Relaxed structures: PdAl with Zn on 1 of 12 Pd sites

The cell and atoms relaxed within their starting symmetry. The learned potential PET-MAD chose the sites of any additives.

The crystal (Al12Pd11Zn), relaxed in r2SCAN:
{"group": "P3", "cell": {"a": 6.88, "c": 8.457}, "sites": [["Al", "1a", 0, 0, 0.1726], ["Al", "1b", "1/3", "2/3", 0.8413], ["Al", "1c", "2/3", "1/3", 0.5114], ["Al", "3d", 0.1052, 0.4076, 0.3809], ["Al", "3d", 0.2784, 0.0405, 0.7254], ["Al", "3d", 0.4371, 0.0633, 0.0543], ["Pd", "1b", "1/3", "2/3", 0.1449], ["Pd", "1c", "2/3", "1/3", 0.8154], ["Pd", "3d", 0.031, 0.7638, 0.95], ["Pd", "3d", 0.069, 0.6476, 0.6138], ["Pd", "3d", 0.3925, 0.2931, 0.2863], ["Zn", "1a", 0, 0, 0.4825]]}
